Relaxed structures from a DFT study of these cases:
- a 2-atom Ti cluster on TiN(111), with a full layer of F in the places of the next N
- a single Ti adatom on TiN(111), with a full layer of F in the places of the next N
- a 3-atom Ti cluster on TiN(111), with a full layer of F in the places of the next N

They can include metastable forms and reference structures, such as a clean host or a free molecule. Learned potentials proposed many of the starting structures, and made any amorphous part.

A slab (F12N36O12Ti51, net moment 1.6 μB), relaxed in r2SCAN+rVV10 with the first 48 atoms held:
111
Lattice="10.3475 0 0 -5.1737 8.9612 0 0 0 27.9" pbc="T T F"
O 1.725 0 2
O 6.898 0 2
O -0.862 1.494 2
O 4.311 1.494 2
O 1.725 2.987 2
O 6.898 2.987 2
O -0.862 4.481 2
O 4.311 4.481 2
O -3.449 5.974 2
O 1.725 5.974 2
O -0.862 7.468 2
O 4.311 7.468 2
Ti 3.449 0 2.95
Ti 8.623 0 2.95
Ti 0.862 1.494 2.95
Ti 6.036 1.494 2.95
Ti -1.725 2.987 2.95
Ti 3.449 2.987 2.95
Ti 0.862 4.481 2.95
Ti 6.036 4.481 2.95
Ti -1.725 5.974 2.95
Ti 3.449 5.974 2.95
Ti -4.312 7.468 2.95
Ti 0.862 7.468 2.95
N 0 0 4.17
N 5.174 0 4.17
N 2.587 1.494 4.17
N 7.761 1.494 4.17
N 0 2.987 4.17
N 5.174 2.987 4.17
N -2.587 4.481 4.17
N 2.587 4.481 4.17
N 0 5.974 4.17
N 5.174 5.974 4.17
N -2.587 7.468 4.17
N 2.587 7.468 4.17
Ti 1.725 0 5.389
Ti 6.898 0 5.389
Ti -0.862 1.494 5.389
Ti 4.311 1.494 5.389
Ti 1.725 2.987 5.389
Ti 6.898 2.987 5.389
Ti -0.862 4.481 5.389
Ti 4.311 4.481 5.389
Ti -3.449 5.974 5.389
Ti 1.725 5.974 5.389
Ti -0.862 7.468 5.389
Ti 4.311 7.468 5.389
N 3.449 0 6.622
N 0.857 1.489 6.621
N 6.034 1.501 6.621
N -1.725 2.987 6.612
N 3.437 2.993 6.628
N 0.862 4.485 6.625
N 6.033 4.479 6.626
N -1.718 5.972 6.621
N 3.449 5.974 6.635
N 0.873 7.475 6.628
N 6.037 7.454 6.628
N 3.453 8.959 6.625
Ti 5.174 0.014 7.861
Ti 2.575 1.487 7.862
Ti 7.76 1.487 7.855
Ti 0.006 2.99 7.856
Ti 5.145 2.998 7.858
Ti 2.575 4.492 7.891
Ti 7.756 4.484 7.857
Ti 0.022 5.994 7.858
Ti 5.169 5.959 7.891
Ti -2.575 7.461 7.862
Ti 2.603 7.472 7.891
Ti 5.179 8.931 7.857
N 9.485 1.491 9.021
N 6.896 2.988 9.022
N -0.861 4.482 9.023
N 4.301 1.504 9.079
N 1.733 2.996 9.095
N 4.34 4.477 9.127
N 1.706 5.95 9.127
N 6.886 5.977 9.095
N -0.848 7.472 9.078
N 4.301 7.495 9.126
N -3.453 8.947 9.08
N 1.729 8.949 9.095
Ti 3.45 -0.001 10.143
Ti 8.613 0.115 10.248
Ti 0.824 1.525 10.155
Ti 6.082 1.511 10.153
Ti 3.453 2.988 10.182
Ti 8.622 2.985 10.205
Ti 0.767 4.413 10.25
Ti -1.732 5.926 10.154
Ti 3.449 5.974 10.178
Ti -4.314 7.471 10.183
Ti 0.859 7.463 10.181
Ti 6.143 4.433 10.251
F 2.624 1.459 11.42
F 2.579 4.483 11.436
F 5.173 5.967 11.437
F -2.575 7.519 11.422
F 2.592 7.474 11.436
F -0.047 8.947 11.422
F 0.02 0.1 11.593
F 5.242 2.919 11.588
F -0.09 5.949 11.582
Ti -0.487 2.171 12.509
Ti 7.289 2.318 12.515
Ti -1.666 4.466 12.512
F 8.451 1.083 13.495
F -0.003 3.806 13.473
F 7.03 4.091 13.487

A slab (F12N36O12Ti51, net moment 0.4 μB), relaxed in RPBE with the first 48 atoms held:
111
Lattice="10.3475 0 0 -5.1737 8.9612 0 0 0 27.9" pbc="T T F"
O 1.725 0 2
O 6.898 0 2
O -0.862 1.494 2
O 4.311 1.494 2
O 1.725 2.987 2
O 6.898 2.987 2
O -0.862 4.481 2
O 4.311 4.481 2
O -3.449 5.974 2
O 1.725 5.974 2
O -0.862 7.468 2
O 4.311 7.468 2
Ti 3.449 0 2.95
Ti 8.623 0 2.95
Ti 0.862 1.494 2.95
Ti 6.036 1.494 2.95
Ti -1.725 2.987 2.95
Ti 3.449 2.987 2.95
Ti 0.862 4.481 2.95
Ti 6.036 4.481 2.95
Ti -1.725 5.974 2.95
Ti 3.449 5.974 2.95
Ti -4.312 7.468 2.95
Ti 0.862 7.468 2.95
N 0 0 4.17
N 5.174 0 4.17
N 2.587 1.494 4.17
N 7.761 1.494 4.17
N 0 2.987 4.17
N 5.174 2.987 4.17
N -2.587 4.481 4.17
N 2.587 4.481 4.17
N 0 5.974 4.17
N 5.174 5.974 4.17
N -2.587 7.468 4.17
N 2.587 7.468 4.17
Ti 1.725 0 5.389
Ti 6.898 0 5.389
Ti -0.862 1.494 5.389
Ti 4.311 1.494 5.389
Ti 1.725 2.987 5.389
Ti 6.898 2.987 5.389
Ti -0.862 4.481 5.389
Ti 4.311 4.481 5.389
Ti -3.449 5.974 5.389
Ti 1.725 5.974 5.389
Ti -0.862 7.468 5.389
Ti 4.311 7.468 5.389
N 6.036 4.481 6.648
N 3.46 0.007 6.66
N 0.862 1.494 6.656
N 6.038 1.492 6.66
N 3.447 2.994 6.656
N 8.618 2.982 6.656
N 0.851 4.487 6.66
N -1.724 5.977 6.66
N 3.446 5.973 6.66
N -4.305 7.466 6.656
N 0.862 7.468 6.669
N 3.45 8.948 6.66
Ti 5.188 0.002 7.943
Ti 2.587 1.505 7.913
Ti 7.763 1.466 7.908
Ti -0.01 2.982 7.913
Ti 5.177 2.984 7.909
Ti -2.586 4.485 7.909
Ti 2.562 4.493 7.908
Ti -0.009 5.986 7.943
Ti 5.169 5.973 7.909
Ti -2.564 7.483 7.908
Ti 2.581 7.455 7.943
Ti -5.164 8.955 7.913
N 6.895 2.991 9.11
N 4.317 4.481 9.109
N 6.896 5.97 9.11
N 1.745 0.013 9.151
N 6.891 0.024 9.205
N 4.318 1.489 9.176
N 9.486 1.47 9.15
N 1.703 2.998 9.15
N -0.862 4.489 9.175
N 1.749 5.969 9.205
N -0.879 7.449 9.205
N 4.304 7.464 9.176
Ti 3.474 3.011 10.232
Ti 8.59 2.997 10.232
Ti 6.044 7.434 10.232
Ti 3.45 0.006 10.275
Ti 0.862 1.494 10.253
Ti 6.03 1.599 10.34
Ti 0.857 4.479 10.276
Ti 6.036 4.481 10.343
Ti -1.813 5.916 10.34
Ti 3.543 5.926 10.34
Ti 0.862 7.468 10.283
Ti 3.453 8.958 10.276
F 0.003 0.037 11.588
F 5.171 0.01 11.599
F 2.554 1.479 11.589
F 0.03 2.967 11.589
F -0.007 5.967 11.599
F 2.596 7.465 11.599
F 7.789 1.626 11.788
F 2.687 4.39 11.79
F -2.717 7.427 11.789
Ti 7.306 3.657 12.668
Ti 4.685 3.798 12.667
Ti 6.117 5.996 12.668
F 5.86 2.595 13.698
F -2.587 5.274 13.699
F 4.487 5.583 13.696

A slab (F12N36O12Ti51), relaxed in PBEsol with the first 48 atoms held:
111
Lattice="10.3475 0 0 -5.1737 8.9612 0 0 0 27.9" pbc="T T F"
O 1.725 0 2
O 6.898 0 2
O -0.862 1.494 2
O 4.311 1.494 2
O 1.725 2.987 2
O 6.898 2.987 2
O -0.862 4.481 2
O 4.311 4.481 2
O -3.449 5.974 2
O 1.725 5.974 2
O -0.862 7.468 2
O 4.311 7.468 2
Ti 3.449 0 2.95
Ti 8.623 0 2.95
Ti 0.862 1.494 2.95
Ti 6.036 1.494 2.95
Ti -1.725 2.987 2.95
Ti 3.449 2.987 2.95
Ti 0.862 4.481 2.95
Ti 6.036 4.481 2.95
Ti -1.725 5.974 2.95
Ti 3.449 5.974 2.95
Ti -4.312 7.468 2.95
Ti 0.862 7.468 2.95
N 0 0 4.17
N 5.174 0 4.17
N 2.587 1.494 4.17
N 7.761 1.494 4.17
N 0 2.987 4.17
N 5.174 2.987 4.17
N -2.587 4.481 4.17
N 2.587 4.481 4.17
N 0 5.974 4.17
N 5.174 5.974 4.17
N -2.587 7.468 4.17
N 2.587 7.468 4.17
Ti 1.725 0 5.389
Ti 6.898 0 5.389
Ti -0.862 1.494 5.389
Ti 4.311 1.494 5.389
Ti 1.725 2.987 5.389
Ti 6.898 2.987 5.389
Ti -0.862 4.481 5.389
Ti 4.311 4.481 5.389
Ti -3.449 5.974 5.389
Ti 1.725 5.974 5.389
Ti -0.862 7.468 5.389
Ti 4.311 7.468 5.389
N 3.461 0.006 6.614
N 0.862 1.494 6.61
N 6.038 1.491 6.614
N 3.447 2.993 6.609
N 8.619 2.982 6.609
N 0.851 4.488 6.614
N 6.036 4.481 6.602
N -1.723 5.978 6.614
N 3.446 5.974 6.614
N -4.305 7.466 6.609
N 0.862 7.468 6.624
N 3.449 8.948 6.614
Ti 2.591 1.504 7.836
Ti 7.762 1.469 7.834
Ti -0.011 2.985 7.836
Ti 5.174 2.982 7.833
Ti -2.582 4.484 7.833
Ti 2.565 4.492 7.834
Ti 5.169 5.977 7.833
Ti -2.566 7.481 7.834
Ti -5.166 8.953 7.836
Ti 5.186 0.002 7.869
Ti -0.007 5.984 7.869
Ti 2.583 7.457 7.869
N 1.747 0.013 9.043
N 9.486 1.468 9.043
N 1.702 3 9.043
N 6.897 2.988 9.005
N 4.312 4.481 9.005
N -3.449 5.973 9.005
N 6.892 0.025 9.098
N 4.32 1.486 9.066
N -0.86 4.492 9.066
N 1.749 5.967 9.098
N -0.881 7.45 9.098
N 4.301 7.464 9.066
Ti 3.454 0.012 10.135
Ti 0.862 1.494 10.106
Ti 3.471 2.997 10.093
Ti 8.604 3.001 10.093
Ti 0.85 4.479 10.135
Ti 6.034 7.444 10.093
Ti 0.862 7.468 10.143
Ti 3.457 8.951 10.135
Ti 6.026 1.591 10.194
Ti 6.036 4.481 10.171
Ti -1.804 5.917 10.194
Ti 3.539 5.934 10.194
F 5.171 0 11.407
F 0.004 0.053 11.391
F 2.54 1.471 11.391
F 0.044 2.958 11.391
F 0.002 5.973 11.406
F 2.588 7.47 11.407
F 7.76 1.676 11.587
F 2.745 4.391 11.586
F -2.744 7.376 11.587
Ti 7.295 3.663 12.42
Ti 4.698 3.798 12.421
Ti 6.114 5.982 12.42
F 5.869 2.613 13.408
F -2.611 5.27 13.406
F 4.502 5.559 13.406
